Relaxed structures from a DFT study of HF adsorbed on fluorinated rutile TiO2(110), with 5.2 terminal F and 5.2 bridging F per nm²

They can include metastable forms and reference structures, such as a clean host or a free molecule. Learned potentials proposed many of the starting structures, and made any amorphous part.

A slab (F13H13O72Ti36), relaxed in r2SCAN+rVV10 with the first 54 atoms held:
134
Lattice="10.9719 0 0 3.3121 10.4601 0 0 0 28" pbc="T T F"
H 0.694 0.504 5
H 3.074 2.247 5
H 5.455 3.991 5
H 7.835 5.734 5
H 10.216 7.477 5
H 12.597 9.221 5
H 6.2 1.511 5.433
O 2.484 1.582 5.391
O 4.865 3.325 5.391
H 8.581 3.255 5.433
H 10.962 4.998 5.433
O 7.245 5.068 5.391
H 2.371 6.741 5.433
O 9.626 6.812 5.391
H 4.751 8.485 5.433
O 12.007 8.555 5.391
H 7.132 10.228 5.433
O 3.415 10.299 5.391
O 6.676 0.872 6.001
O 9.057 2.615 6.001
O 11.438 4.358 6.001
O 2.846 6.102 6.001
O 5.227 7.845 6.001
O 7.608 9.588 6.001
Ti 0 0 7.27
Ti 5.486 0 7.27
O 9.032 0.152 7.27
O 4.321 1.591 7.27
Ti 2.381 1.743 7.27
Ti 7.867 1.743 7.27
O 11.413 1.895 7.27
O 6.701 3.335 7.27
Ti 4.761 3.487 7.27
Ti 10.247 3.487 7.27
O 2.821 3.639 7.27
O 9.082 5.078 7.27
Ti 1.656 5.23 7.27
Ti 7.142 5.23 7.27
O 5.202 5.382 7.27
O 11.463 6.821 7.27
Ti 4.037 6.973 7.27
Ti 9.523 6.973 7.27
O 7.583 7.125 7.27
O 2.871 8.565 7.27
Ti 6.417 8.717 7.27
Ti 11.903 8.717 7.27
O 9.963 8.869 7.27
O 5.252 10.308 7.27
O 6.676 0.872 8.538
O 9.057 2.615 8.538
O 11.438 4.358 8.538
O 2.846 6.102 8.538
O 5.227 7.845 8.538
O 7.608 9.588 8.538
O 2.405 1.737 9.28
O 4.786 3.48 9.28
O 7.165 5.223 9.28
O 9.544 6.963 9.281
O 11.926 8.71 9.279
O 3.334 10.451 9.28
O 8.619 0.725 10.536
Ti 6.679 0.851 10.495
O 4.759 1 10.538
O 11 2.467 10.53
Ti 9.059 2.602 10.507
O 7.141 2.744 10.544
O 2.408 4.211 10.535
Ti 11.438 4.337 10.507
O 9.521 4.488 10.537
O 4.79 5.954 10.531
Ti 2.847 6.085 10.496
O 11.901 6.229 10.544
O 7.169 7.697 10.532
Ti 5.229 7.824 10.5
O 3.31 7.973 10.539
O 9.55 9.44 10.528
Ti 7.608 9.574 10.499
O 5.691 9.716 10.54
Ti 1.161 0.828 10.574
Ti 3.537 2.57 10.578
Ti 5.917 4.31 10.567
Ti 8.311 6.067 10.555
Ti 10.688 7.806 10.585
Ti 13.066 9.548 10.566
O 2.393 1.737 11.821
O 4.776 3.482 11.819
O 7.162 5.224 11.826
O 9.534 6.968 11.819
O 11.917 8.706 11.817
O 3.327 10.454 11.819
O 6.68 0.858 12.512
O 9.083 2.624 12.526
O 11.437 4.343 12.529
O 2.862 6.096 12.517
O 5.234 7.837 12.519
O 7.62 9.585 12.518
Ti 5.453 0.054 13.72
Ti 7.831 1.804 13.682
Ti 12.592 5.28 13.693
Ti 3.99 7.039 13.721
Ti 6.376 8.779 13.702
O 9.023 0.167 13.783
O 4.356 1.559 13.779
O 11.408 1.914 13.814
O 6.734 3.304 13.766
Ti 10.204 3.556 13.776
O 2.821 3.657 13.795
O 9.121 5.049 13.8
Ti 7.093 5.292 13.848
O 5.197 5.401 13.8
O 11.487 6.786 13.782
O 7.572 7.145 13.78
O 2.901 8.529 13.773
O 9.958 8.892 13.791
O 5.284 10.277 13.771
Ti 10.938 0.057 13.9
Ti 2.351 1.79 13.909
Ti 4.737 3.521 13.908
Ti 9.497 7.023 13.905
Ti 11.874 8.763 13.904
F 6.691 0.87 15.008
F 9.054 2.566 15.011
F 11.487 4.349 15.02
F 2.856 6.096 15.013
F 5.239 7.843 15.016
F 7.616 9.578 15.016
F 7.193 5.203 15.64
F 3.347 10.404 15.648
F 2.43 1.699 15.658
F 4.806 3.451 15.658
F 9.512 6.997 15.658
F 11.938 8.684 15.654
H 8.606 4.843 16.69
F 9.427 4.46 16.907

A slab (F13H13O72Ti36), relaxed in r2SCAN+rVV10 with the first 54 atoms held:
134
Lattice="10.9719 0 0 3.3121 10.4601 0 0 0 28" pbc="T T F"
H 0.694 0.504 5
H 3.074 2.247 5
H 5.455 3.991 5
H 7.835 5.734 5
H 10.216 7.477 5
H 12.597 9.221 5
H 6.2 1.511 5.433
O 2.484 1.582 5.391
O 4.865 3.325 5.391
H 8.581 3.255 5.433
H 10.962 4.998 5.433
O 7.245 5.068 5.391
H 2.371 6.741 5.433
O 9.626 6.812 5.391
H 4.751 8.485 5.433
O 12.007 8.555 5.391
H 7.132 10.228 5.433
O 3.415 10.299 5.391
O 6.676 0.872 6.001
O 9.057 2.615 6.001
O 11.438 4.358 6.001
O 2.846 6.102 6.001
O 5.227 7.845 6.001
O 7.608 9.588 6.001
Ti 0 0 7.27
Ti 5.486 0 7.27
O 9.032 0.152 7.27
O 4.321 1.591 7.27
Ti 2.381 1.743 7.27
Ti 7.867 1.743 7.27
O 11.413 1.895 7.27
O 6.701 3.335 7.27
Ti 4.761 3.487 7.27
Ti 10.247 3.487 7.27
O 2.821 3.639 7.27
O 9.082 5.078 7.27
Ti 1.656 5.23 7.27
Ti 7.142 5.23 7.27
O 5.202 5.382 7.27
O 11.463 6.821 7.27
Ti 4.037 6.973 7.27
Ti 9.523 6.973 7.27
O 7.583 7.125 7.27
O 2.871 8.565 7.27
Ti 6.417 8.717 7.27
Ti 11.903 8.717 7.27
O 9.963 8.869 7.27
O 5.252 10.308 7.27
O 6.676 0.872 8.538
O 9.057 2.615 8.538
O 11.438 4.358 8.538
O 2.846 6.102 8.538
O 5.227 7.845 8.538
O 7.608 9.588 8.538
O 2.403 1.732 9.281
O 4.787 3.477 9.279
O 7.165 5.22 9.28
O 9.549 6.964 9.28
O 11.929 8.708 9.28
O 3.338 10.451 9.28
O 8.621 0.724 10.53
Ti 6.677 0.856 10.496
O 4.76 0.998 10.542
O 11.001 2.466 10.527
Ti 9.066 2.594 10.505
O 7.142 2.742 10.548
O 2.408 4.209 10.531
Ti 11.438 4.341 10.506
O 9.522 4.486 10.541
O 4.789 5.953 10.526
Ti 2.852 6.08 10.497
O 11.903 6.228 10.547
O 7.17 7.696 10.528
Ti 5.227 7.829 10.5
O 3.311 7.973 10.543
O 9.551 9.439 10.525
Ti 7.616 9.565 10.5
O 5.692 9.715 10.544
Ti 1.171 0.832 10.554
Ti 3.549 2.576 10.584
Ti 5.926 4.317 10.566
Ti 8.304 6.058 10.575
Ti 10.682 7.798 10.576
Ti 13.059 9.541 10.569
O 0.014 0 11.823
O 2.394 1.737 11.82
O 4.77 3.485 11.817
O 7.156 5.226 11.819
O 9.535 6.967 11.821
O 11.917 8.714 11.819
O 6.691 0.849 12.513
O 9.088 2.608 12.524
O 11.445 4.336 12.528
O 2.869 6.089 12.518
O 5.244 7.824 12.519
O 7.631 9.571 12.518
Ti 5.453 0.056 13.718
Ti 7.831 1.803 13.688
Ti 12.591 5.283 13.698
Ti 4.006 7.021 13.719
Ti 6.382 8.773 13.704
O 9.034 0.167 13.798
O 4.363 1.555 13.76
O 11.412 1.91 13.818
O 6.732 3.298 13.755
Ti 10.216 3.538 13.764
O 2.816 3.65 13.811
O 9.12 5.039 13.783
O 5.197 5.398 13.808
O 11.501 6.789 13.765
O 7.582 7.138 13.806
O 2.91 8.529 13.773
O 9.962 8.883 13.81
O 5.288 10.265 13.751
Ti 10.942 0.036 13.852
Ti 2.355 1.786 13.899
Ti 4.737 3.527 13.906
Ti 7.118 5.273 13.903
Ti 9.497 7.016 13.909
Ti 11.877 8.756 13.908
F 6.692 0.868 15.009
F 9.031 2.607 15.013
F 11.457 4.381 15.02
F 2.856 6.096 15.014
F 5.242 7.841 15.017
F 7.614 9.584 15.016
F 2.468 1.633 15.644
F 3.379 10.421 15.643
F 4.814 3.427 15.654
F 7.183 5.171 15.652
F 9.573 6.925 15.658
F 11.955 8.673 15.658
H 11.12 1.436 16.716
F 10.983 2.334 16.919

A slab (F13H13O72Ti36), relaxed in r2SCAN+rVV10 with the first 54 atoms held:
134
Lattice="10.9719 0 0 3.3121 10.4601 0 0 0 28" pbc="T T F"
H 0.694 0.504 5
H 3.074 2.247 5
H 5.455 3.991 5
H 7.835 5.734 5
H 10.216 7.477 5
H 12.597 9.221 5
H 6.2 1.511 5.433
O 2.484 1.582 5.391
O 4.865 3.325 5.391
H 8.581 3.255 5.433
H 10.962 4.998 5.433
O 7.245 5.068 5.391
H 2.371 6.741 5.433
O 9.626 6.812 5.391
H 4.751 8.485 5.433
O 12.007 8.555 5.391
H 7.132 10.228 5.433
O 3.415 10.299 5.391
O 6.676 0.872 6.001
O 9.057 2.615 6.001
O 11.438 4.358 6.001
O 2.846 6.102 6.001
O 5.227 7.845 6.001
O 7.608 9.588 6.001
Ti 0 0 7.27
Ti 5.486 0 7.27
O 9.032 0.152 7.27
O 4.321 1.591 7.27
Ti 2.381 1.743 7.27
Ti 7.867 1.743 7.27
O 11.413 1.895 7.27
O 6.701 3.335 7.27
Ti 4.761 3.487 7.27
Ti 10.247 3.487 7.27
O 2.821 3.639 7.27
O 9.082 5.078 7.27
Ti 1.656 5.23 7.27
Ti 7.142 5.23 7.27
O 5.202 5.382 7.27
O 11.463 6.821 7.27
Ti 4.037 6.973 7.27
Ti 9.523 6.973 7.27
O 7.583 7.125 7.27
O 2.871 8.565 7.27
Ti 6.417 8.717 7.27
Ti 11.903 8.717 7.27
O 9.963 8.869 7.27
O 5.252 10.308 7.27
O 6.676 0.872 8.538
O 9.057 2.615 8.538
O 11.438 4.358 8.538
O 2.846 6.102 8.538
O 5.227 7.845 8.538
O 7.608 9.588 8.538
O 2.403 1.737 9.28
O 4.781 3.477 9.28
O 7.165 5.224 9.279
O 9.544 6.965 9.28
O 11.927 8.711 9.28
O 3.336 10.454 9.28
O 8.618 0.725 10.535
Ti 6.681 0.854 10.507
O 4.76 1.002 10.537
O 11.001 2.468 10.531
Ti 9.061 2.602 10.496
O 7.14 2.743 10.543
O 2.407 4.212 10.532
Ti 11.443 4.341 10.5
O 9.521 4.487 10.538
O 4.788 5.954 10.527
Ti 2.849 6.092 10.499
O 11.901 6.231 10.54
O 7.17 7.7 10.536
Ti 5.234 7.827 10.495
O 3.31 7.974 10.537
O 9.55 9.441 10.529
Ti 7.613 9.58 10.506
O 5.692 9.718 10.543
Ti 1.164 0.831 10.567
Ti 3.558 2.588 10.553
Ti 5.936 4.326 10.586
Ti 8.313 6.068 10.564
Ti 10.691 7.809 10.575
Ti 13.069 9.551 10.576
O 2.4 1.737 11.824
O 4.773 3.482 11.817
O 7.156 5.22 11.816
O 9.538 6.968 11.817
O 11.917 8.712 11.82
O 3.328 10.456 11.817
O 6.676 0.858 12.528
O 9.072 2.611 12.517
O 11.445 4.351 12.518
O 2.859 6.099 12.518
O 5.231 7.832 12.511
O 7.633 9.598 12.525
Ti 7.831 1.794 13.696
Ti 10.203 3.551 13.72
Ti 12.587 5.292 13.703
Ti 4.005 7.026 13.719
Ti 6.383 8.776 13.683
Ti 5.444 0.069 13.772
O 9.032 0.171 13.794
O 4.361 1.563 13.798
Ti 2.334 1.804 13.847
O 11.407 1.915 13.799
O 6.726 3.299 13.782
O 2.811 3.659 13.78
O 9.112 5.044 13.773
O 5.197 5.406 13.789
O 11.495 6.79 13.771
O 7.575 7.141 13.782
O 2.907 8.532 13.778
O 9.959 8.889 13.811
O 5.286 10.277 13.766
Ti 10.949 0.034 13.907
Ti 4.735 3.536 13.904
Ti 7.115 5.275 13.904
Ti 9.49 7.03 13.899
Ti 11.875 8.765 13.908
F 6.726 0.862 15.019
F 9.068 2.61 15.013
F 11.45 4.356 15.016
F 2.856 6.092 15.015
F 5.242 7.844 15.007
F 7.606 9.541 15.01
F 2.432 1.716 15.639
F 9.557 6.921 15.648
F 4.751 3.512 15.657
F 7.176 5.199 15.654
F 11.952 8.673 15.656
F 3.358 10.424 15.657
H 3.851 1.357 16.698
F 4.671 0.971 16.911

A slab (F13H13O72Ti36), relaxed in r2SCAN+rVV10 with the first 54 atoms held:
134
Lattice="10.9719 0 0 3.3121 10.4601 0 0 0 28" pbc="T T F"
H 0.694 0.504 5
H 3.074 2.247 5
H 5.455 3.991 5
H 7.835 5.734 5
H 10.216 7.477 5
H 12.597 9.221 5
H 6.2 1.511 5.433
O 2.484 1.582 5.391
O 4.865 3.325 5.391
H 8.581 3.255 5.433
H 10.962 4.998 5.433
O 7.245 5.068 5.391
H 2.371 6.741 5.433
O 9.626 6.812 5.391
H 4.751 8.485 5.433
O 12.007 8.555 5.391
H 7.132 10.228 5.433
O 3.415 10.299 5.391
O 6.676 0.872 6.001
O 9.057 2.615 6.001
O 11.438 4.358 6.001
O 2.846 6.102 6.001
O 5.227 7.845 6.001
O 7.608 9.588 6.001
Ti 0 0 7.27
Ti 5.486 0 7.27
O 9.032 0.152 7.27
O 4.321 1.591 7.27
Ti 2.381 1.743 7.27
Ti 7.867 1.743 7.27
O 11.413 1.895 7.27
O 6.701 3.335 7.27
Ti 4.761 3.487 7.27
Ti 10.247 3.487 7.27
O 2.821 3.639 7.27
O 9.082 5.078 7.27
Ti 1.656 5.23 7.27
Ti 7.142 5.23 7.27
O 5.202 5.382 7.27
O 11.463 6.821 7.27
Ti 4.037 6.973 7.27
Ti 9.523 6.973 7.27
O 7.583 7.125 7.27
O 2.871 8.565 7.27
Ti 6.417 8.717 7.27
Ti 11.903 8.717 7.27
O 9.963 8.869 7.27
O 5.252 10.308 7.27
O 6.676 0.872 8.538
O 9.057 2.615 8.538
O 11.438 4.358 8.538
O 2.846 6.102 8.538
O 5.227 7.845 8.538
O 7.608 9.588 8.538
O 2.407 1.734 9.28
O 4.784 3.475 9.281
O 7.168 5.22 9.28
O 9.547 6.963 9.28
O 11.929 8.708 9.281
O 3.339 10.451 9.28
O 8.619 0.722 10.525
Ti 6.681 0.851 10.5
O 4.76 0.998 10.545
O 11.002 2.467 10.53
Ti 9.059 2.594 10.496
O 7.141 2.741 10.542
O 2.41 4.209 10.527
Ti 11.444 4.338 10.505
O 9.522 4.484 10.548
O 4.788 5.952 10.53
Ti 2.845 6.082 10.506
O 11.902 6.229 10.542
O 7.17 7.696 10.526
Ti 5.231 7.822 10.497
O 3.312 7.971 10.548
O 9.551 9.439 10.528
Ti 7.608 9.569 10.499
O 5.692 9.716 10.544
Ti 1.154 0.823 10.567
Ti 3.549 2.575 10.555
Ti 5.926 4.318 10.583
Ti 8.305 6.057 10.569
Ti 10.681 7.801 10.573
Ti 13.061 9.54 10.578
O 2.395 1.742 11.824
O 4.775 3.481 11.821
O 7.15 5.228 11.818
O 9.536 6.969 11.82
O 11.916 8.71 11.822
O 3.326 10.457 11.82
O 6.7 0.854 12.518
O 9.073 2.591 12.513
O 11.468 4.35 12.524
O 2.855 6.079 12.528
O 5.25 7.829 12.518
O 7.625 9.566 12.519
Ti 5.451 0.055 13.704
Ti 7.835 1.796 13.717
Ti 10.212 3.546 13.69
Ti 4.001 7.024 13.7
Ti 6.386 8.765 13.718
O 9.031 0.165 13.811
O 4.358 1.548 13.75
O 11.416 1.909 13.801
O 6.744 3.297 13.761
O 2.821 3.65 13.82
O 9.113 5.04 13.755
Ti 12.596 5.282 13.761
O 5.197 5.391 13.812
O 11.502 6.781 13.782
O 7.579 7.139 13.809
O 2.91 8.53 13.766
O 9.963 8.88 13.806
O 5.29 10.269 13.77
Ti 10.948 0.037 13.909
Ti 2.351 1.782 13.852
Ti 4.739 3.525 13.901
Ti 7.118 5.27 13.907
Ti 9.498 7.016 13.902
Ti 11.88 8.758 13.909
F 6.684 0.866 15.016
F 9.074 2.611 15.01
F 11.413 4.352 15.013
F 2.865 6.12 15.021
F 5.237 7.839 15.015
F 7.621 9.585 15.017
F 2.453 1.69 15.642
F 4.848 3.375 15.646
F 7.197 5.169 15.655
F 9.566 6.912 15.651
F 11.955 8.667 15.658
F 3.363 10.413 15.659
H 2.527 3.151 16.736
F 2.389 4.049 16.935
